Relaxed surfaces of CdCuAgSiSe4 (I-4)

Miller indices refer to the conventional cell with roughly a = 5.9 Å, c = 10.8 Å. A slab's termination, or an adsorbate's site, needn't be the most stable one. Unless it was free, the lattice is the bulk crystal's, which may come from another functional.

A (101) slab (3 Ag, 3 Cd, 3 Cu, 12 Se and 3 Si atoms), relaxed in r2SCAN+rVV10 with the first 10 atoms held:
24
Lattice="5.9071 0 0 -2.9535 6.1629 0 0 0 29.2441" pbc="T T F"
Se 1.218 1.429 11.675
Ag 0 5.706 12.385
Se -1.526 3.72 13.277
Cu 0 1.917 13.681
Se 1.736 6.129 14.355
Si 2.954 4.29 14.977
Se 1.526 2.552 15.415
Cd 2.954 0.501 16.273
Se -1.736 4.761 16.86
Ag 0 2.875 17.569
Se 0.982 0.244 7.823
Ag 2.903 1.738 8.2
Cu -0.323 5.238 8.983
Se -1.083 2.929 9.171
Si 0.027 0.979 9.773
Se 1.562 5.403 10.287
Cd 2.988 3.301 11.124
Se 4.369 0.876 18.414
Cu 3.058 5.354 18.957
Se 1.825 3.339 19.429
Si 2.984 1.462 20.192
Cd -0.34 3.712 20.816
Se -1.497 6.04 20.764
Se 4.197 1.903 21.995

A (001) slab (3 Ag, 3 Cd, 3 Cu, 12 Se and 3 Si atoms), relaxed in r2SCAN+rVV10 with the first 10 atoms held:
24
Lattice="5.9071 0 0 0 5.9071 0 0 0 30.6273" pbc="T T F"
Cu 0 0 12.609
Cd 2.954 2.954 12.609
Se 1.218 1.526 13.998
Se 4.689 4.381 13.998
Ag 2.954 0 15.314
Si 0 2.954 15.314
Se 4.48 1.736 16.629
Se 1.427 4.172 16.629
Cd 0 0 18.018
Cu 2.954 2.954 18.018
Se 1.978 1.538 8.437
Se 3.929 4.369 8.437
Cd 0 0 8.481
Ag 0 2.954 9.743
Si 2.954 0 9.863
Se 4.419 1.196 11.157
Se 1.488 4.711 11.157
Se 1.71 1.423 19.358
Se 4.197 4.485 19.358
Si 2.954 0 20.722
Ag 0 2.954 20.884
Cu 0 0 22.026
Se 4.132 1.377 22.084
Se 1.775 4.53 22.084

A (101) slab (6 Ag, 6 Cd, 6 Cu, 24 Se and 6 Si atoms), relaxed in r2SCAN+rVV10 with the first 22 atoms held:
48
Lattice="6.8341 0 0 -1.7283 10.6539 0 0 0 29.9536" pbc="T T F"
Se 3.315 3.611 11.675
Se -0.966 8.938 11.675
Ag 0.864 2.861 12.385
Ag 3.417 8.188 12.385
Se -0.267 5.096 13.277
Se 2.286 10.423 13.277
Cu 4.281 4.499 13.681
Cu 0 9.826 13.681
Se 0.495 1.113 14.355
Se 3.048 6.44 14.355
Si 5.145 0.809 14.977
Si 0.864 6.136 14.977
Se 4.195 2.847 15.415
Se -0.086 8.174 15.415
Cd 1.728 2.447 16.273
Cd 4.281 7.774 16.273
Se 0.762 4.835 16.86
Se 3.315 10.161 16.86
Ag 5.145 4.084 17.569
Ag 0.864 9.411 17.569
Se 1.461 0.992 18.462
Se 4.014 6.319 18.462
Se 2.118 4.34 7.954
Se 4.938 9.228 7.967
Ag 2.715 1.984 8.256
Se 5.456 5.282 8.983
Cu 0.22 3.532 9.122
Cu 3.053 8.684 9.15
Se 1.32 10.364 9.144
Si -0.937 10.146 9.703
Si 3.349 4.939 9.765
Se -0.119 1.563 10.312
Se 2.334 6.899 10.415
Cd -0.233 6.519 10.942
Cd 4.201 1.212 10.993
Cu 6.066 0.277 18.897
Cu 1.757 5.617 18.885
Se 4.8 2.26 19.489
Se 0.39 7.571 19.479
Si 2.591 2.139 20.135
Si 5.061 7.247 20.241
Se 3.938 9.246 20.585
Cd 6.035 4.121 20.786
Se 1.804 4.158 20.778
Cd 1.324 9.389 20.963
Ag 0.428 0.124 21.636
Se 5.002 6.068 22.115
Se 2.679 0.995 22.167

A (112) slab (4 Ag, 4 Cd, 4 Cu, 16 Se and 4 Si atoms), relaxed in r2SCAN+rVV10 with the first 12 atoms held:
32
Lattice="6.8341 0 0 0 8.3538 0 0 0 27.523" pbc="T T F"
Cu 4.281 0 11.427
Si 0.864 2.088 11.427
Cd 4.281 4.177 11.427
Ag 0.864 6.265 11.427
Se 0.762 2.236 13.711
Se 4.195 8.136 13.812
Se 4.014 4.395 14.046
Se 0.495 6.118 14.056
Cd 1.728 0 14.733
Ag 5.145 2.088 14.733
Cu 1.728 4.177 14.733
Si 5.145 6.265 14.733
Se 2.662 8.205 7.131
Se 2.391 4.543 7.164
Se 5.636 6.101 7.221
Si 3.52 6.288 8.089
Ag 2.888 2.254 8.19
Cu 0.379 4.779 8.347
Cd 0.416 7.804 8.326
Se 3.356 6.41 10.394
Se 6.726 3.94 10.483
Se 6.548 0.238 10.717
Se 3.049 1.939 10.793
Se 5.047 6.419 17.028
Se 1.648 3.914 17.09
Se 1.479 0.232 17.36
Cu 6.025 0.16 17.407
Se 4.616 1.958 17.397
Cd 5.999 4.057 17.642
Ag 2.48 6.257 17.575
Si 2.472 2.118 18.368
Se 2.248 2.316 20.442

A (103) slab (4 Ag, 4 Cd, 4 Cu, 16 Se and 4 Si atoms), relaxed in r2SCAN+rVV10 with the first 12 atoms held:
32
Lattice="5.9071 0 0 -2.9535 10.3812 0 0 0 26.3211" pbc="T T F"
Ag 0 1.707 11.047
Se 4.172 3.695 11.375
Cd 0 5.637 11.817
Se -1.427 7.842 12.098
Si 0 9.567 12.586
Se 1.736 1.089 12.965
Cu 2.954 3.116 13.356
Se 1.427 4.879 13.907
Ag 2.954 7.046 14.125
Se 1.218 9.034 14.452
Cd 0 0.595 14.895
Se 4.48 2.8 15.176
Se 4.079 4.466 7.555
Se -1.957 8.616 7.817
Cu -0.181 3.216 8.411
Ag -0.492 6.566 8.52
Se 1.716 2.229 9.069
Cd -0.367 9.971 9.129
Si 2.933 4.147 9.461
Se 1.738 6.091 9.884
Cu 3.365 7.992 9.98
Se 1.513 9.808 10.883
Si 0.025 4.477 15.677
Se -1.104 6.48 15.975
Cu 0.212 8.442 16.558
Se -1.568 10.13 17
Ag 2.822 2.074 17.215
Cd 2.597 6.133 17.228
Se 1.112 4.056 17.625
Si 2.439 10.072 18.2
Se 1.459 8.097 18.572
Se 4.583 1.435 19.117

A (107) slab (7 Ag, 7 Cd, 7 Cu, 28 Se and 7 Si atoms), relaxed in r2SCAN+rVV10 with the first 25 atoms held:
56
Lattice="5.9071 0 0 -2.9535 21.3706 0 0 0 27.1086" pbc="T T F"
Ag 0 16.34 11.312
Se 1.736 20.911 11.475
Cd 2.954 4.226 11.685
Se 4.381 8.614 11.974
Si 2.954 13.483 12.059
Se -1.736 18.15 12.198
Cu 0 1.369 12.433
Se 1.526 6.257 12.59
Ag 0 10.626 12.807
Se 1.736 15.197 12.97
Cd 0 19.882 13.181
Se 4.381 2.899 13.469
Si 2.954 7.768 13.554
Se 4.172 12.435 13.693
Cu 2.954 17.025 13.928
Se 1.526 0.542 14.085
Ag 0 4.911 14.302
Se 1.736 9.482 14.466
Cd 0 14.168 14.676
Si 2.954 2.054 15.049
Se 1.427 18.555 14.964
Se 4.172 6.721 15.188
Cu 2.954 11.31 15.423
Se -1.427 16.198 15.58
Ag 2.954 20.567 15.797
Se 1.295 4.308 7.403
Se 4.29 2.249 8.004
Cd 0.287 0.72 8.548
Ag 2.256 6.267 8.822
Se 0.935 8.495 8.899
Si -0.136 3.793 8.957
Se -1.421 19.933 8.992
Se 1.458 17.852 9.475
Ag 2.954 0.915 9.843
Se 4.579 5.463 9.991
Cd 3.012 15.998 9.961
Cd 2.45 9.631 10.502
Se -1.391 14.104 10.484
Si 2.971 19.253 10.55
Se 1.034 2.638 10.714
Cu 0.327 7.145 10.696
Se 1.509 12.074 11.06
Cd -0.419 8.908 15.674
Cu 2.593 5.26 15.827
Se 1.412 3.415 16.113
Se 1.277 12.777 16.571
Si -0.047 17.811 16.6
Se 4.291 1.212 16.676
Cu -0.132 20.934 17.088
Se 4.163 10.354 17.349
Ag 2.921 15.314 17.48
Si -0.643 12.271 17.574
Se -1.488 19.221 17.602
Se 1.174 16.977 18.354
Cu -0.314 15.299 18.561
Se -1.621 13.532 19.073

A (107) slab (11 Ag, 11 Cd, 11 Cu, 44 Se and 11 Si atoms), relaxed in r2SCAN+rVV10 with the first 25 atoms held:
88
Lattice="5.9071 0 0 -2.9535 21.3706 0 0 0 33.0892" pbc="T T F"
Ag 0 4.911 14.302
Se 1.736 9.482 14.466
Cd 0 14.168 14.676
Si 2.954 2.054 15.049
Se 1.427 18.555 14.964
Se 4.172 6.721 15.188
Cu 2.954 11.31 15.423
Se -1.427 16.198 15.58
Ag 2.954 20.567 15.797
Se 1.736 3.767 15.961
Cd 0 8.453 16.171
Se 1.427 12.84 16.459
Si 0 17.71 16.545
Se 4.172 1.006 16.683
Cu 2.954 5.596 16.918
Se -1.427 10.484 17.076
Ag 2.954 14.852 17.292
Se -1.218 19.423 17.456
Cd 0 2.738 17.666
Se 1.427 7.126 17.954
Si 0 11.995 18.04
Se 1.218 16.662 18.178
Cu 0 21.251 18.413
Se 4.48 4.769 18.571
Ag 2.954 9.137 18.787
Se 1.355 4.222 7.399
Se 4.298 2.237 8.004
Cd 0.336 0.737 8.477
Ag 2.275 6.242 8.771
Se 0.984 8.475 8.832
Si -0.107 3.766 8.944
Se -1.425 19.951 9.03
Se 1.466 17.873 9.512
Ag 2.949 0.919 9.846
Se 4.654 5.497 9.915
Cd 2.954 15.965 10.107
Cd 2.539 9.526 10.464
Se -1.341 14.114 10.492
Si 2.947 19.295 10.585
Se 1.053 2.643 10.728
Cu 0.394 7.193 10.69
Se 1.64 12.033 10.924
Ag 0.06 16.309 11.279
Cd 2.967 4.323 11.524
Se 1.724 20.987 11.514
Se 4.452 8.595 11.97
Si 3.059 13.326 12.077
Se -1.755 18.157 12.2
Cu -0.024 1.463 12.482
Se 1.511 6.294 12.61
Ag 0.181 10.644 12.61
Se 1.837 15.112 12.985
Cd -0.003 19.909 13.208
Se 4.302 2.96 13.447
Si 2.991 7.786 13.526
Se -1.63 12.33 13.728
Cu 2.942 17.018 13.931
Se 1.504 0.555 14.091
Se -1.154 13.754 18.918
Cd 2.987 18.368 19.208
Se 1.421 1.449 19.477
Si 0.04 6.21 19.487
Se 1.277 10.999 19.74
Cu -0.065 15.655 19.942
Se 1.59 20.432 20.02
Ag 3.41 3.049 20.333
Se -1.063 8.036 20.413
Cd 3.115 12.772 20.659
Se 1.416 5.111 20.952
Si 0.08 0.493 21.138
Se -1.497 17.17 21.055
Se 1.622 14.764 21.41
Cd 2.701 7.298 21.589
Cu 0.375 9.729 21.558
Cu -0.096 3.662 21.786
Ag 0.236 19.193 21.951
Se 4.575 1.888 22.325
Se 4.092 11.05 22.426
Si 2.932 16.287 22.602
Se -1.54 21.018 22.744
Cu 2.83 19.407 23.121
Si 2.046 10.586 23.184
Ag 0.018 13.879 23.243
Se 1.285 8.48 23.408
Se 1.514 17.669 23.69
Cu 2.564 13.578 24.317
Se -1.832 15.264 24.299
Se 1.114 11.881 24.709

A (211) slab (5 Ag, 5 Cd, 5 Cu, 20 Se and 5 Si atoms), relaxed in r2SCAN+rVV10 with the first 15 atoms held:
40
Lattice="6.8341 0 0 -0.8245 10.7616 0 0 0 26.7163" pbc="T T F"
Cd 4.281 1.426 11.049
Se 1.815 2.359 11.206
Si 2.593 8.33 11.691
Se 0.408 9.011 11.817
Cu 1.728 4.472 12.333
Se 6.277 5.021 12.8
Ag 0.864 0.615 12.974
Se 5.248 1.499 13.507
Cd 6.01 7.519 13.616
Se 3.543 8.453 13.772
Si 5.145 3.662 14.257
Se 2.961 4.343 14.384
Cu 3.457 10.566 14.899
Se 1.996 0.353 15.367
Ag 2.593 6.709 15.541
Se 1.792 3.723 7.584
Se 6.237 7.444 7.866
Se 0.422 0.331 8.161
Cu 3.87 3.491 8.421
Cd 1.204 6.004 8.833
Ag 1.777 10.144 8.906
Si 0.79 2.317 9.115
Ag 4.951 6.025 9.513
Cu -0.606 8.987 9.63
Se 5.645 3.334 9.777
Se 3.829 9.645 10.26
Se 2.772 6.16 10.953
Se 0.103 7.645 16.084
Cd 1.797 2.795 16.178
Se 6.148 3.726 16.355
Si 0.04 9.813 16.908
Se 4.659 10.484 17.018
Cu -0.187 5.726 17.579
Ag 4.537 2.14 17.651
Se 3.881 6.253 17.919
Cd 3.007 8.688 18.038
Si 2.096 5.111 18.714
Se 2.358 2.888 18.808
Se 0.962 9.942 18.929
Se 0.493 6.051 19.805

A (231) slab (7 Ag, 7 Cd, 7 Cu, 28 Se and 7 Si atoms), relaxed in r2SCAN+rVV10 with the first 21 atoms held:
56
Lattice="6.8341 0 0 -0.9038 17.0494 0 0 0 25.334" pbc="T T F"
Se 3.873 8.565 10.536
Si 1.689 7.945 10.845
Se 5.844 15.707 10.813
Cd 3.377 14.868 11.25
Se 1.587 5.767 11.548
Ag 5.97 4.74 11.655
Cu 0.825 11.662 12.06
Se 3.11 12.382 12.103
Se 5.601 2.155 12.155
Se 0.738 9.296 12.432
Si 3.417 1.535 12.465
Cd 5.106 8.457 12.869
Se 2.411 16.406 13.167
Ag -0.04 15.379 13.274
Cu 2.553 5.252 13.679
Se 4.839 5.971 13.723
Se -0.408 12.794 13.775
Se 2.466 2.886 14.052
Si 4.242 12.174 14.084
Cd 0 2.047 14.489
Se 4.139 9.996 14.787
Se 3.276 11.196 7.202
Se 1.272 4.203 7.318
Se 5.627 14.621 7.275
Se 5.953 1.194 7.928
Cu 3.748 13.354 7.854
Si 6.335 3.342 8.232
Cd 1.192 10.739 8.49
Se 0.653 8.097 8.858
Se 2.142 14.859 8.889
Ag 3.806 0.317 9.032
Se 4.944 4.876 9.152
Si -0.116 14.328 9.154
Cd 2.458 4.167 9.642
Cu 5.469 7.131 9.573
Ag 4.016 11.238 9.692
Se -0.308 12.186 10.032
Cu 6.595 1.011 10.213
Se 2.196 1.689 10.545
Ag 1.37 9.261 14.908
Se 1.27 6.36 15.357
Cu 2.927 15.921 15.492
Se 5.717 16.587 15.463
Se 3.082 13.445 15.61
Si 5.92 5.755 15.727
Ag 3.919 2.237 16.081
Cd 0.709 12.158 16.132
Cu 5.829 9.296 16.318
Se 6.033 3.62 16.531
Si 0.749 15.955 16.606
Cd 2.639 7.866 17.027
Ag 5.014 13.761 17.103
Se 5.114 7.184 17.362
Se 3.304 0.145 17.45
Se 0.945 9.931 17.477
Se 0.418 14.218 18.025

A (110) slab (3 Ag, 3 Cd, 3 Cu, 12 Se and 3 Si atoms), relaxed in r2SCAN+rVV10 with the first 8 atoms held:
24
Lattice="6.8341 0 0 -1.7283 6.612 0 0 0 25.2083" pbc="T T F"
Se -0.762 5.59 11.377
Ag 3.417 0 11.525
Si -0.864 3.306 11.525
Se 3.786 2.629 11.673
Se 0.267 2.619 13.395
Cd 0 0 13.613
Cu 2.553 3.306 13.613
Se 2.639 5.691 13.831
Se -0.524 5.824 7.106
Se 3.168 2.346 7.167
Ag 5.372 3.48 7.932
Si 2.834 0.338 8.133
Cu 0.63 0.107 9.237
Se 2.952 6.155 9.164
Cd 2.604 3.584 9.516
Se 0.194 2.462 9.656
Se 3.594 2.301 15.508
Si 3.424 0.027 15.722
Se -0.466 5.818 15.787
Ag -0.67 3.04 15.988
Cu 6.697 0.506 17.158
Cd 2.062 3.446 17.352
Se 2.82 5.993 17.559
Se 0.024 2.419 18.407

A (121) slab (5 Ag, 5 Cd, 5 Cu, 20 Se and 5 Si atoms), relaxed in r2SCAN+rVV10 with the first 14 atoms held:
40
Lattice="6.8341 0 0 0.8245 10.7616 0 0 0 26.9888" pbc="T T F"
Se 5.868 1.81 11.188
Ag 3.417 0.811 11.448
Se 5.019 5.432 11.531
Cd 2.553 4.668 12.09
Se 3.873 9.091 12.333
Si 1.689 8.525 12.731
Se 2.286 2.339 13.307
Cu 6.834 1.621 13.373
Se 1.587 6.478 13.754
Ag 5.97 5.479 14.015
Se 7.572 10.1 14.098
Cd 5.106 9.336 14.656
Se 5.601 2.998 14.899
Si 3.417 2.432 15.298
Se 6.384 10.285 7.238
Se 4.92 3.773 8.126
Se 4.205 7.448 8.286
Si 4.605 9.616 8.289
Se 2.402 0.52 8.949
Cu 3.029 2.783 9.048
Ag 2.057 6.866 9.547
Cd 7.548 10.747 9.519
Se 1.353 4.331 9.742
Si 5.918 3.845 10.069
Cu 4.86 7.67 10.563
Se 7.278 8.433 10.827
Se 4.86 7.015 15.912
Cu 2.578 6.291 15.967
Se 3.396 0.398 16.391
Se 2.22 3.956 16.528
Ag 1.411 10.687 16.501
Cd 6.631 3.074 17.405
Se 1.336 7.754 17.4
Si 6.012 7.207 17.9
Cu 5.926 10.75 18.002
Ag 3.974 4.546 18.138
Cd 2.703 9.572 18.765
Se 0.186 0.928 18.936
Se 6.131 5.225 19.082
Se 5.156 8.836 19.303
